Relaxed structures from a DFT study of these cases:
- (cyclopentadienyl)trimethoxohafnium adsorbed on a full inhibitor layer of butanethiol (bound by BuSH → C4H9* + S* + ½ H2; 2.7 per nm²) on bare W(110)
- the reaction HfCp(OMe)3 → C8H13HfO3* + H* (by C-H scission; HfCp(OMe)3 = (cyclopentadienyl)trimethoxohafnium) at a full inhibitor layer of butanethiol (bound by BuSH → C4H9* + S* + ½ H2; 2.7 per nm²) on bare W(110)
- the reaction HfCp(OMe)3 → Hf(C5H5)(OMe)2* + OMe* (HfCp(OMe)3 = (cyclopentadienyl)trimethoxohafnium) at a full inhibitor layer of butanethiol (bound by BuSH → C4H9* + S* + ½ H2; 2.7 per nm²) on bare W(110)
- the reaction [S]* + HfCp(OMe)3 → OMe* + [S]Hf(C5H5)(OMe)2 (HfCp(OMe)3 = (cyclopentadienyl)trimethoxohafnium) at a full inhibitor layer of butanethiol (bound by BuSH → C4H9* + S* + ½ H2; 2.7 per nm²) on bare W(110)
- (cyclopentadienyl)trimethoxohafnium adsorbed on a full inhibitor layer of butanethiol (bound by BuSH → C4H9* + S* + ½ H2; 2.7 per nm²), less one molecule per cell, on bare W(110)
- the reaction HfCp(OMe)3 → C8H13HfO3* + H* (by C-H scission; HfCp(OMe)3 = (cyclopentadienyl)trimethoxohafnium) at a full inhibitor layer of butanethiol (bound by BuSH → C4H9* + S* + ½ H2; 2.7 per nm²), less one molecule per cell, on bare W(110)

They can include metastable forms and reference structures, such as a clean host or a free molecule. Learned potentials proposed many of the starting structures, and made any amorphous part.

A slab (C24H50HfO3S4W84), relaxed in r2SCAN+rVV10 with the first 42 atoms held:
166
Lattice="12.9382 0 0 -5.9863 11.47 0 0 0 30" pbc="T T F"
W 3.862 0.273 6
W 11.586 0.819 6
W 6.373 1.365 6
W 1.159 1.912 6
W 8.883 2.458 6
W 3.669 3.004 6
W -1.545 3.55 6
W 6.179 4.096 6
W 0.965 4.643 6
W 8.69 5.189 6
W 3.476 5.735 6
W -1.738 6.281 6
W 5.986 6.827 6
W 0.772 7.374 6
W 8.497 7.92 6
W 3.283 8.466 6
W -1.931 9.012 6
W 5.793 9.558 6
W 0.579 10.104 6
W -4.635 10.651 6
W 3.09 11.197 6
W 0 0 8.235
W 7.724 0.546 8.235
W 2.51 1.092 8.235
W 10.235 1.639 8.235
W 5.021 2.185 8.235
W -0.193 2.731 8.235
W 7.531 3.277 8.235
W 2.317 3.823 8.235
W 10.042 4.37 8.235
W 4.828 4.916 8.235
W -0.386 5.462 8.235
W 7.338 6.008 8.235
W 2.124 6.554 8.235
W -3.09 7.101 8.235
W 4.635 7.647 8.235
W -0.579 8.193 8.235
W 7.145 8.739 8.235
W 1.931 9.285 8.235
W -3.283 9.832 8.235
W 4.441 10.378 8.235
W -0.772 10.924 8.235
W 3.856 0.248 10.449
W 8.503 7.926 10.419
W 0.578 10.078 10.444
W 11.57 0.823 10.496
W 6.367 1.361 10.473
W 1.141 1.905 10.454
W 8.889 2.488 10.501
W 3.68 2.989 10.489
W -1.566 3.558 10.458
W 6.169 4.103 10.484
W 1.005 4.645 10.454
W 8.689 5.192 10.482
W 3.49 5.744 10.487
W -1.72 6.285 10.462
W 5.996 6.808 10.483
W 0.792 7.378 10.503
W 3.277 8.472 10.48
W -1.92 8.996 10.461
W 5.785 9.563 10.461
W -4.636 10.668 10.475
W 3.076 11.206 10.477
W 7.677 0.497 12.563
W -0.211 2.755 12.615
W 7.531 3.283 12.637
W 2.357 3.832 12.587
W -0.29 5.418 12.6
W -3.161 7.137 12.594
W 4.596 7.651 12.608
W 7.174 8.775 12.565
W -0.846 10.848 12.572
W -0.008 0.019 12.651
W 2.546 1.053 12.658
W 5.026 2.107 12.714
W 10.106 4.457 12.693
W 4.862 4.855 12.741
W -0.599 8.182 12.696
W 4.349 10.472 12.715
W 10.21 1.643 12.811
W 7.298 6.056 12.777
W 1.856 9.239 12.771
W -3.356 9.784 12.788
W 2.238 6.535 12.856
C 4.255 0.681 14.308
S -1.75 6.211 14.31
S 5.582 9.09 14.339
S 0.886 1.608 14.382
S 9.119 3.195 14.439
H -1.29 11.118 14.528
H 3.196 0.532 14.633
H 5.495 2.467 14.623
C 9.851 0.367 14.699
H 3.801 10.717 14.736
O 6.978 6.46 14.807
H 8.824 0.615 15.013
O 4.925 4.755 15.015
O 2.573 6.204 14.951
C 1.614 9.203 14.963
C -3.883 9.739 14.976
H 2.396 4.138 15.098
H -0.484 8.681 15.145
H -4.718 9.041 15.114
H -4.36 10.71 15.149
C 4.904 1.686 15.219
H 1.573 10.268 15.235
H 6.665 3.662 15.339
Hf 4.654 6.737 15.31
H 8.863 7.136 15.333
H 0.909 5.069 15.438
H 2.557 8.834 15.371
H 11.835 0.387 15.519
C 1.994 5.061 15.56
H 0.639 7.395 15.553
H 4.128 2.276 15.711
C 8.085 6.467 15.703
C 0.478 8.47 15.656
H 6.267 0.145 15.825
C 10.856 0.791 15.785
H 10.971 1.879 15.754
H 8.52 5.467 15.799
C 5.911 4.212 15.901
H -2.43 8.502 15.985
C -2.904 9.479 16.113
H -2.088 10.209 16.087
C 5.919 1.107 16.211
H 6.807 1.742 16.258
H 6.44 4.988 16.436
H 5.418 3.58 16.637
H 2.249 5.02 16.623
H 7.77 6.824 16.684
H 3.713 9.273 16.912
C 0.294 8.807 17.143
H -5.266 10.839 17.14
H 8.417 0.025 17.175
C 10.561 0.384 17.234
C 4.109 8.319 17.214
H -0.271 9.737 17.246
H 6.309 8.68 17.286
H 2.278 7.09 17.413
C 5.476 8.003 17.414
H 4.82 10.8 17.379
H 8.859 1.695 17.537
C 3.349 7.168 17.495
H -1.376 7.462 17.506
C -3.552 9.54 17.504
H 2.19 0.235 17.552
H 4.468 0.273 17.601
C 5.339 0.931 17.608
H -4.194 8.661 17.639
H 1.278 9.012 17.582
C 9.139 0.651 17.706
C 5.544 6.663 17.837
C -4.373 10.799 17.767
H 11.263 0.933 17.87
C 4.235 6.135 17.868
H 0.188 6.769 17.889
C -0.395 7.694 17.925
H 5.023 1.89 18.029
H 6.44 6.132 18.116
H 3.965 5.129 18.153
H 6.08 0.5 18.284
H -2.765 9.453 18.262
H 9.034 0.44 18.773
H -4.696 10.849 18.809
H -0.531 7.961 18.975

A slab (C24H50HfO3S4W84), relaxed in r2SCAN+rVV10 with the first 42 atoms held:
166
Lattice="12.9382 0 0 -5.9863 11.47 0 0 0 30" pbc="T T F"
W 3.862 0.273 6
W 11.586 0.819 6
W 6.373 1.365 6
W 1.159 1.912 6
W 8.883 2.458 6
W 3.669 3.004 6
W -1.545 3.55 6
W 6.179 4.096 6
W 0.965 4.643 6
W 8.69 5.189 6
W 3.476 5.735 6
W -1.738 6.281 6
W 5.986 6.827 6
W 0.772 7.374 6
W 8.497 7.92 6
W 3.283 8.466 6
W -1.931 9.012 6
W 5.793 9.558 6
W 0.579 10.104 6
W -4.635 10.651 6
W 3.09 11.197 6
W 0 0 8.235
W 7.724 0.546 8.235
W 2.51 1.092 8.235
W 10.235 1.639 8.235
W 5.021 2.185 8.235
W -0.193 2.731 8.235
W 7.531 3.277 8.235
W 2.317 3.823 8.235
W 10.042 4.37 8.235
W 4.828 4.916 8.235
W -0.386 5.462 8.235
W 7.338 6.008 8.235
W 2.124 6.554 8.235
W -3.09 7.101 8.235
W 4.635 7.647 8.235
W -0.579 8.193 8.235
W 7.145 8.739 8.235
W 1.931 9.285 8.235
W -3.283 9.832 8.235
W 4.441 10.378 8.235
W -0.772 10.924 8.235
W 1.157 1.92 10.447
W 0.994 4.646 10.445
W 8.489 7.927 10.426
W 3.85 0.242 10.461
W 11.569 0.82 10.471
W 6.365 1.368 10.48
W 8.875 2.47 10.501
W 3.687 2.992 10.489
W -1.569 3.537 10.467
W 6.172 4.111 10.478
W 8.687 5.181 10.481
W 3.485 5.747 10.462
W -1.732 6.276 10.459
W 5.99 6.808 10.467
W 0.782 7.373 10.488
W 3.271 8.476 10.486
W -1.926 9.001 10.462
W 5.777 9.554 10.472
W 0.58 10.085 10.478
W -4.633 10.664 10.468
W 3.088 11.215 10.516
W 0.011 0.009 12.57
W -0.176 2.72 12.618
W 7.533 3.241 12.644
W 2.383 3.892 12.586
W -0.313 5.436 12.572
W -3.15 7.125 12.566
W 4.555 7.59 12.599
W 7.157 8.752 12.586
W -0.875 10.875 12.591
W 7.689 0.479 12.676
W 2.514 1.05 12.686
W 5.05 2.141 12.655
W 10.114 4.413 12.697
W -0.613 8.203 12.679
W 1.851 9.306 12.713
W 10.31 1.621 12.803
W 4.852 4.876 12.772
W 7.36 6.013 12.786
W 2.154 6.578 12.814
W -3.382 9.78 12.842
W 4.463 10.432 12.751
C 4.23 0.773 14.333
S -1.711 6.32 14.288
S 1.482 2.581 14.367
S 9.122 3.083 14.437
S 5.551 8.845 14.383
H 3.118 0.496 14.473
H -1.314 11.217 14.563
H 7.627 0.1 14.74
C 10.552 0.483 14.735
O 7.345 6.259 14.705
C 1.812 10.443 14.684
H 4.547 10.835 14.798
O 4.93 4.913 15.006
O 2.19 6.299 14.989
C -3.834 9.599 15.056
H 2.805 10.362 15.125
H 12.681 0.402 15.151
H 8.252 8.915 15.17
H 9.647 0.726 15.289
H 4.146 2.64 15.349
H 6.342 3.44 15.282
H 0.618 4.999 15.265
Hf 4.142 6.742 15.322
H -4.268 10.574 15.316
H -0.17 9.847 15.4
H -0.998 1.941 15.514
C 11.77 0.862 15.576
C 4.473 1.624 15.582
H 9.051 6.989 15.588
C 8.281 6.236 15.749
C 0.868 9.851 15.74
H 5.544 1.652 15.787
H 8.771 5.26 15.828
C 1.158 5.771 15.815
H -2.206 8.358 15.785
C 5.846 4.217 15.86
H 1.129 8.792 15.862
H 0.459 6.565 16.089
C -2.792 9.222 16.112
H 6.6 4.889 16.237
H -2.068 10.034 16.205
H 2.699 0.859 16.523
H 5.295 3.785 16.692
H 1.59 5.322 16.711
H 7.773 6.459 16.694
C 3.71 1.153 16.821
H 3.811 9.449 16.87
H 6.66 0.143 16.956
C 11.671 0.471 17.051
H 6.252 8.355 17.132
C 0.993 10.572 17.086
H 5.558 10.855 17.141
H 4.189 0.259 17.223
C 4.021 8.435 17.176
C 5.311 7.857 17.314
H 9.57 0.958 17.399
H -4.059 8.065 17.405
H 2.051 10.625 17.365
H -0.31 0.705 17.531
H 3.129 3.111 17.518
C 3.067 7.456 17.521
H 1.999 7.589 17.514
C -3.368 8.904 17.502
H -4.867 10.471 17.547
H 10.685 2.28 17.717
C 5.142 6.527 17.738
C 10.558 1.197 17.798
C 3.757 6.265 17.845
C 3.61 2.21 17.91
H 5.932 5.83 17.961
H -0.859 9.894 18
H -2.56 8.543 18.149
H 3.314 5.33 18.154
C 0.207 9.932 18.222
C -4.102 10.044 18.197
H 4.593 2.487 18.302
H 0.535 8.906 18.408
H -3.425 10.849 18.487
H 3.012 1.852 18.75
H 10.558 0.933 18.858
H -4.599 9.692 19.104
H 0.336 10.488 19.153

A slab (C16H36S4W84), relaxed in r2SCAN+rVV10 with the first 42 atoms held:
140
Lattice="12.9382 0 0 -5.9863 11.47 0 0 0 25" pbc="T T F"
W 3.862 0.273 6
W 11.586 0.819 6
W 6.373 1.365 6
W 1.159 1.912 6
W 8.883 2.458 6
W 3.669 3.004 6
W -1.545 3.55 6
W 6.179 4.096 6
W 0.965 4.643 6
W 8.69 5.189 6
W 3.476 5.735 6
W -1.738 6.281 6
W 5.986 6.827 6
W 0.772 7.374 6
W 8.497 7.92 6
W 3.283 8.466 6
W -1.931 9.012 6
W 5.793 9.558 6
W 0.579 10.104 6
W -4.635 10.651 6
W 3.09 11.197 6
W 0 0 8.235
W 7.724 0.546 8.235
W 2.51 1.092 8.235
W 10.235 1.639 8.235
W 5.021 2.185 8.235
W -0.193 2.731 8.235
W 7.531 3.277 8.235
W 2.317 3.823 8.235
W 10.042 4.37 8.235
W 4.828 4.916 8.235
W -0.386 5.462 8.235
W 7.338 6.008 8.235
W 2.124 6.554 8.235
W -3.09 7.101 8.235
W 4.635 7.647 8.235
W -0.579 8.193 8.235
W 7.145 8.739 8.235
W 1.931 9.285 8.235
W -3.283 9.832 8.235
W 4.441 10.378 8.235
W -0.772 10.924 8.235
W 6.158 4.086 10.436
W 0.977 4.625 10.438
W 3.473 5.73 10.446
W 8.496 7.942 10.439
W 3.862 0.258 10.46
W 11.577 0.816 10.48
W 6.373 1.369 10.485
W 1.16 1.919 10.464
W 8.877 2.465 10.496
W 3.667 2.976 10.485
W -1.572 3.546 10.475
W 8.683 5.19 10.484
W -1.735 6.279 10.471
W 6.005 6.842 10.486
W 0.781 7.373 10.473
W 3.296 8.479 10.481
W -1.913 9 10.455
W 5.783 9.548 10.503
W 0.588 10.09 10.477
W -4.632 10.647 10.485
W 3.093 11.215 10.524
W 0.009 0.018 12.557
W -0.182 2.733 12.638
W 2.353 3.904 12.648
W 4.843 4.888 12.586
W -0.309 5.441 12.614
W 7.333 5.985 12.597
W 2.127 6.575 12.606
W -3.174 7.115 12.606
W 4.574 7.556 12.649
W -0.878 10.913 12.603
W 7.694 0.465 12.671
W 2.533 1.084 12.724
W 5.048 2.176 12.676
W 7.524 3.261 12.664
W 10.095 4.421 12.713
W -0.627 8.213 12.668
W 1.869 9.287 12.707
W -3.356 9.83 12.696
W 10.297 1.622 12.808
W 7.214 8.678 12.799
W 4.478 10.404 12.764
S -1.713 6.317 14.334
C 4.353 0.875 14.409
S 1.439 2.551 14.41
S 9.095 3.09 14.451
S 5.388 8.76 14.459
H -1.235 11.31 14.636
C 10.496 0.474 14.714
H 3.264 0.708 14.672
C -4.274 9.564 14.723
C 1.774 10.356 14.697
H 7.574 -0.001 14.8
H 7.835 8.809 14.83
H 4.526 10.817 14.752
H -4.751 10.487 15.07
H 9.561 0.66 15.24
H 2.756 10.244 15.159
H 12.588 0.397 15.265
H 4.73 2.857 15.251
H -0.242 9.733 15.301
H -2.424 8.575 15.377
C 4.9 1.8 15.516
H 5.985 1.675 15.585
C 11.651 0.83 15.651
H 11.816 1.912 15.659
H 1.023 8.585 15.653
C 0.795 9.659 15.652
C -3.255 9.135 15.807
H -2.82 10.057 16.214
H 8.666 7.386 16.515
H 3.177 1.705 16.802
C 4.257 1.538 16.88
C -3.868 8.314 16.94
C 11.421 0.342 17.084
H 4.395 0.481 17.135
H 7.14 9.304 17.053
C 0.898 10.186 17.084
H 5.192 10.743 17.067
H 0.685 11.263 17.086
H 9.355 1.008 17.315
H 1.934 10.082 17.425
H 12.358 0.437 17.643
H -3.069 8.013 17.626
H 4.701 3.479 17.732
C 7.981 9.054 17.703
H -1.083 9.588 17.739
C 10.324 1.115 17.808
H 10.557 2.182 17.84
C 4.852 2.422 17.965
C -0.04 9.465 18.042
H 5.928 2.254 18.06
H 0.17 8.393 18.057
H -4.573 9.989 18.121
H 7.591 8.453 18.526
H 10.208 0.764 18.835
H 4.394 2.223 18.935
H 0.059 9.842 19.061

A slab (C16H36S4W84), relaxed in r2SCAN+rVV10 with the first 42 atoms held:
140
Lattice="12.9382 0 0 -5.9863 11.47 0 0 0 25" pbc="T T F"
W 3.862 0.273 6
W 11.586 0.819 6
W 6.373 1.365 6
W 1.159 1.912 6
W 8.883 2.458 6
W 3.669 3.004 6
W -1.545 3.55 6
W 6.179 4.096 6
W 0.965 4.643 6
W 8.69 5.189 6
W 3.476 5.735 6
W -1.738 6.281 6
W 5.986 6.827 6
W 0.772 7.374 6
W 8.497 7.92 6
W 3.283 8.466 6
W -1.931 9.012 6
W 5.793 9.558 6
W 0.579 10.104 6
W -4.635 10.651 6
W 3.09 11.197 6
W 0 0 8.235
W 7.724 0.546 8.235
W 2.51 1.092 8.235
W 10.235 1.639 8.235
W 5.021 2.185 8.235
W -0.193 2.731 8.235
W 7.531 3.277 8.235
W 2.317 3.823 8.235
W 10.042 4.37 8.235
W 4.828 4.916 8.235
W -0.386 5.462 8.235
W 7.338 6.008 8.235
W 2.124 6.554 8.235
W -3.09 7.101 8.235
W 4.635 7.647 8.235
W -0.579 8.193 8.235
W 7.145 8.739 8.235
W 1.931 9.285 8.235
W -3.283 9.832 8.235
W 4.441 10.378 8.235
W -0.772 10.924 8.235
W -1.536 3.537 10.42
W 0.566 10.115 10.448
W 3.867 0.269 10.459
W 11.589 0.82 10.479
W 6.365 1.364 10.47
W 1.159 1.898 10.485
W 8.883 2.458 10.477
W 3.67 2.991 10.495
W 6.19 4.123 10.492
W 0.98 4.63 10.465
W 8.708 5.192 10.473
W 3.48 5.754 10.495
W -1.733 6.272 10.488
W 5.977 6.842 10.473
W 0.771 7.365 10.479
W 8.48 7.902 10.459
W 3.263 8.477 10.452
W -1.938 9.005 10.49
W 5.788 9.555 10.485
W -4.642 10.644 10.501
W 3.085 11.206 10.464
W 7.78 0.537 12.639
W 5.1 2.24 12.64
W -0.215 2.734 12.629
W 2.361 3.861 12.64
W 10.049 4.323 12.614
W -0.411 5.442 12.647
W -0.584 8.23 12.645
W 1.894 9.241 12.598
W -3.288 9.791 12.606
W 4.422 10.433 12.608
W 2.554 1.027 12.691
W 10.273 1.64 12.708
W 7.526 3.245 12.666
W 4.803 4.882 12.682
W 7.348 6.084 12.688
W 2.108 6.555 12.705
W -3.123 7.125 12.698
W 4.602 7.723 12.7
W 7.132 8.792 12.74
W -0.749 10.934 12.714
W -5.938 11.415 12.708
C 9.451 0.356 14.383
C 4.392 0.886 14.354
S 1.382 2.45 14.391
S 8.49 4.667 14.393
S 5.677 6.362 14.426
S -1.438 6.809 14.409
C 2.806 7.929 14.393
H 8.358 0.203 14.638
H 10.645 2.233 14.643
H 1.644 6.025 14.649
H 2.249 8.891 14.644
H -0.369 10.467 14.647
H 3.316 0.921 14.675
H 4.792 1.906 14.671
H 3.844 8.17 14.727
C 7.335 9.909 14.672
H 3.933 10.841 14.686
H 7.067 11.005 14.787
H -3.423 9.98 14.861
C 10.004 1.485 15.241
C 2.27 6.791 15.244
H 6.488 9.431 15.187
C -0.917 11.296 15.228
C -4.317 9.685 15.464
H 9.176 2.108 15.59
H 3.107 6.191 15.608
H 6.734 1.105 15.651
H -4.2 8.613 15.653
H -1.672 10.724 15.771
H 11.716 0.446 16.012
H 0.552 7.839 15.99
C 6.092 0.408 16.201
C 10.893 1.052 16.4
C 1.363 7.222 16.39
H 0.217 5.39 16.485
H 1.658 0.066 16.571
H 0.748 11.072 16.575
H 11.348 1.942 16.846
C -4.238 10.463 16.781
H 4.782 1.94 17.009
H 3.712 10.82 17.041
H 1.955 7.861 17.058
C 0.801 6.031 17.15
H -3.251 10.31 17.231
C 5.42 1.127 17.364
H 6.628 10.196 17.388
C 10.106 0.279 17.451
H 1.603 5.426 17.579
H 9.267 0.872 17.824
C 7.632 10.028 17.779
H 4.798 0.443 17.945
H 6.162 1.561 18.035
H 0.147 6.353 17.962
H 7.725 8.963 18.004
H 10.736 0.016 18.302
H -5.217 10.581 18.716

A slab (C17H39OS3W84), relaxed in r2SCAN+rVV10 with the first 42 atoms held:
144
Lattice="12.9382 0 0 -5.9863 11.47 0 0 0 30" pbc="T T F"
W 3.862 0.273 6
W 11.586 0.819 6
W 6.373 1.365 6
W 1.159 1.912 6
W 8.883 2.458 6
W 3.669 3.004 6
W -1.545 3.55 6
W 6.179 4.096 6
W 0.965 4.643 6
W 8.69 5.189 6
W 3.476 5.735 6
W -1.738 6.281 6
W 5.986 6.827 6
W 0.772 7.374 6
W 8.497 7.92 6
W 3.283 8.466 6
W -1.931 9.012 6
W 5.793 9.558 6
W 0.579 10.104 6
W -4.635 10.651 6
W 3.09 11.197 6
W 0 0 8.235
W 7.724 0.546 8.235
W 2.51 1.092 8.235
W 10.235 1.639 8.235
W 5.021 2.185 8.235
W -0.193 2.731 8.235
W 7.531 3.277 8.235
W 2.317 3.823 8.235
W 10.042 4.37 8.235
W 4.828 4.916 8.235
W -0.386 5.462 8.235
W 7.338 6.008 8.235
W 2.124 6.554 8.235
W -3.09 7.101 8.235
W 4.635 7.647 8.235
W -0.579 8.193 8.235
W 7.145 8.739 8.235
W 1.931 9.285 8.235
W -3.283 9.832 8.235
W 4.441 10.378 8.235
W -0.772 10.924 8.235
W 8.473 7.917 10.439
W 3.876 0.265 10.457
W 11.579 0.828 10.475
W 6.37 1.358 10.474
W 1.16 1.904 10.48
W 8.885 2.459 10.473
W 3.697 3.022 10.491
W -1.553 3.547 10.463
W 6.191 4.103 10.488
W 0.986 4.639 10.451
W 8.707 5.185 10.454
W 3.488 5.754 10.49
W -1.738 6.279 10.472
W 5.977 6.814 10.513
W 0.764 7.372 10.489
W 3.267 8.46 10.46
W -1.931 9.006 10.489
W 5.785 9.551 10.483
W 0.563 10.096 10.46
W -4.643 10.651 10.473
W 3.08 11.198 10.471
W 7.774 0.519 12.628
W 2.509 1.065 12.61
W 5.104 2.158 12.65
W 7.548 3.307 12.614
W 2.357 3.855 12.604
W 10.016 4.388 12.637
W -0.351 5.426 12.609
W -3.173 7.139 12.616
W 1.881 9.23 12.623
W -3.28 9.843 12.608
W 4.403 10.433 12.607
W 10.26 1.678 12.726
W -0.209 2.721 12.651
W 7.335 6.004 12.663
W 2.118 6.546 12.725
W 4.567 7.71 12.709
W -0.625 8.208 12.68
W 7.131 8.813 12.734
W -0.769 10.933 12.704
W 6.965 11.422 12.682
W 4.823 4.799 12.947
S -1.767 6.271 14.34
C 9.445 0.372 14.397
S 1.489 2.422 14.379
S 6.278 7.236 14.409
C 2.787 7.864 14.436
C 4.937 0.747 14.622
H 10.624 2.267 14.645
H 1.655 5.933 14.618
H 8.367 0.212 14.67
H 4.766 1.876 14.654
H 2.261 8.837 14.687
C 7.332 10.09 14.659
H 3.946 10.86 14.683
H -5.67 11.226 14.705
O 4.69 4.72 14.84
H 3.836 8.057 14.762
H -3.409 10.034 14.784
H 3.956 0.402 14.978
C 10.015 1.495 15.255
C 2.194 6.735 15.26
H 6.475 9.781 15.264
C -4.311 9.755 15.394
H -4.25 8.673 15.543
H 6.82 1.153 15.584
H 9.191 2.099 15.645
C 5.952 0.501 15.749
H 6.131 3.517 15.695
H 3.001 6.15 15.706
H 0.336 10.939 15.708
H 0.348 7.697 15.771
H 11.765 0.463 15.93
C 5.445 4.335 15.953
H 6.038 5.184 16.308
C 1.151 7.155 16.284
C 10.963 1.063 16.366
H 0.153 5.235 16.358
H 1.818 0.084 16.577
C -4.123 10.47 16.735
H 11.44 1.953 16.788
H 4.771 4.009 16.753
C 0.593 5.962 17.045
H 1.619 7.866 16.975
C 5.372 0.771 17.136
H 4.857 1.737 17.13
H -3.118 10.246 17.106
H 3.804 10.839 17.066
H 4.605 0.022 17.352
C 10.241 0.286 17.458
H 6.773 10.269 17.456
H 1.381 5.454 17.606
H -0.183 6.267 17.749
C -5.149 10.037 17.775
H 9.44 0.883 17.899
H 7.843 8.959 17.946
H 7.16 1.559 18.068
C 6.434 0.757 18.226
H 0.997 11.281 18.228
H 10.925 0.002 18.259
H -4.977 10.54 18.728
H 5.999 0.892 19.218

A molecule (C7H11HfO2S, net moment 1 μB), relaxed in r2SCAN+rVV10:
22
C7H11HfO2S
S -0.275 -0.275 -2.922
Hf -0.02 0.216 -0.564
C -1.232 -1.422 0.888
C -1.133 -2.069 -0.356
C 0.246 -2.32 -0.615
C 0.991 -1.828 0.475
C 0.083 -1.259 1.403
H -2.141 -1.08 1.36
H -1.951 -2.32 -1.013
H 0.642 -2.809 -1.491
H 2.066 -1.851 0.573
H 0.343 -0.797 2.344
C -2.519 2.175 0.225
O -1.336 1.531 -0.13
H -3.15 2.323 -0.656
H -3.083 1.584 0.956
H -2.302 3.152 0.666
C 3.001 1.419 -0.223
O 1.646 1.13 -0.368
H 3.496 0.67 0.405
H 3.133 2.4 0.243
H 3.495 1.429 -1.199

A slab (C20H41HfO3S3W84), relaxed in r2SCAN+rVV10 with the first 42 atoms held:
152
Lattice="12.9382 0 0 -5.9863 11.47 0 0 0 27.5" pbc="T T F"
W 3.862 0.273 6
W 11.586 0.819 6
W 6.373 1.365 6
W 1.159 1.912 6
W 8.883 2.458 6
W 3.669 3.004 6
W -1.545 3.55 6
W 6.179 4.096 6
W 0.965 4.643 6
W 8.69 5.189 6
W 3.476 5.735 6
W -1.738 6.281 6
W 5.986 6.827 6
W 0.772 7.374 6
W 8.497 7.92 6
W 3.283 8.466 6
W -1.931 9.012 6
W 5.793 9.558 6
W 0.579 10.104 6
W -4.635 10.651 6
W 3.09 11.197 6
W 0 0 8.235
W 7.724 0.546 8.235
W 2.51 1.092 8.235
W 10.235 1.639 8.235
W 5.021 2.185 8.235
W -0.193 2.731 8.235
W 7.531 3.277 8.235
W 2.317 3.823 8.235
W 10.042 4.37 8.235
W 4.828 4.916 8.235
W -0.386 5.462 8.235
W 7.338 6.008 8.235
W 2.124 6.554 8.235
W -3.09 7.101 8.235
W 4.635 7.647 8.235
W -0.579 8.193 8.235
W 7.145 8.739 8.235
W 1.931 9.285 8.235
W -3.283 9.832 8.235
W 4.441 10.378 8.235
W -0.772 10.924 8.235
W -1.541 3.541 10.409
W 5.963 6.824 10.426
W 3.885 0.266 10.479
W 11.588 0.819 10.476
W 6.367 1.346 10.48
W 1.158 1.888 10.463
W 8.876 2.455 10.485
W 3.672 3.007 10.472
W 6.178 4.095 10.489
W 0.973 4.635 10.46
W 8.688 5.205 10.465
W 3.473 5.746 10.472
W -1.744 6.286 10.498
W 0.774 7.377 10.488
W 8.502 7.927 10.467
W 3.277 8.463 10.47
W -1.932 9.022 10.518
W 5.798 9.566 10.468
W 0.581 10.123 10.468
W -4.628 10.66 10.498
W 3.096 11.193 10.476
W 7.776 0.51 12.645
W 2.583 1.109 12.647
W -0.233 2.773 12.612
W 7.572 3.285 12.631
W 2.313 3.841 12.575
W 10.086 4.282 12.59
W 7.285 6.05 12.618
W -0.55 8.255 12.638
W 7.124 8.692 12.583
W 1.934 9.221 12.632
W 4.469 10.43 12.637
W 0.048 0.004 12.742
W 10.257 1.628 12.708
W 4.999 2.225 12.71
W 4.827 4.87 12.703
W -0.411 5.441 12.658
W 2.141 6.538 12.7
W -3.125 7.038 12.735
W 4.632 7.679 12.683
W -3.314 9.828 12.734
W -0.725 10.969 12.872
H 5.574 6.264 13.77
S 8.726 5.177 14.34
C -5.035 9.863 14.332
C 9.43 0.36 14.399
S 0.997 1.699 14.37
S -1.329 6.852 14.406
C 2.936 7.817 14.403
C 4.872 3.574 14.61
H 1.81 5.887 14.603
H 7.254 8.972 14.613
H 8.338 0.244 14.683
H 10.636 2.234 14.652
H 4.021 8.011 14.678
H 2.431 8.778 14.714
H -2.815 9.752 14.7
H 7.243 10.724 14.665
H 3.9 10.838 14.7
O -0.773 10.919 14.942
H 2.681 3.434 15.18
C 2.422 6.652 15.228
C -3.819 9.859 15.244
C 10.031 1.464 15.258
H 7.023 3.737 15.268
C 3.711 3.553 15.49
C 5.978 3.722 15.537
H 3.267 6.045 15.556
H -0.739 8.982 15.609
Hf 5.05 1.421 15.653
H 9.222 2.078 15.663
H -3.707 10.835 15.721
H -3.834 7.771 15.768
H 0.782 9.891 15.827
H 11.792 0.422 15.887
C -0.31 9.949 15.868
H 0.684 7.61 16.02
C 10.984 1 16.349
H 0.382 5.139 16.315
C -3.837 8.736 16.283
C 1.498 6.989 16.389
H -0.835 2.847 16.482
O 6.749 1.015 16.552
H 6.962 8.645 16.691
C 4.107 3.682 16.82
O 3.666 0.738 16.855
C 5.518 3.771 16.853
H -2.908 8.789 16.859
H -0.619 10.238 16.876
H 10.444 0.313 17.011
C 0.927 5.741 17.048
C 11.556 2.167 17.14
H 2.063 7.588 17.113
C 7.902 8.821 17.22
H 1.906 1.737 17.27
H 1.717 5.121 17.475
H 7.971 2.307 17.607
H 10.76 2.74 17.623
C 2.627 1.049 17.731
C 7.495 1.319 17.686
H 3.457 3.678 17.682
H 6.127 3.852 17.741
H -5.104 9.801 17.699
H 8.29 0.576 17.826
H 0.23 6.001 17.846
H -0.695 1.823 17.915
H 2.087 0.137 18.014
H 7.977 8.067 18.006
H 6.875 1.318 18.592
H 3.005 1.509 18.652
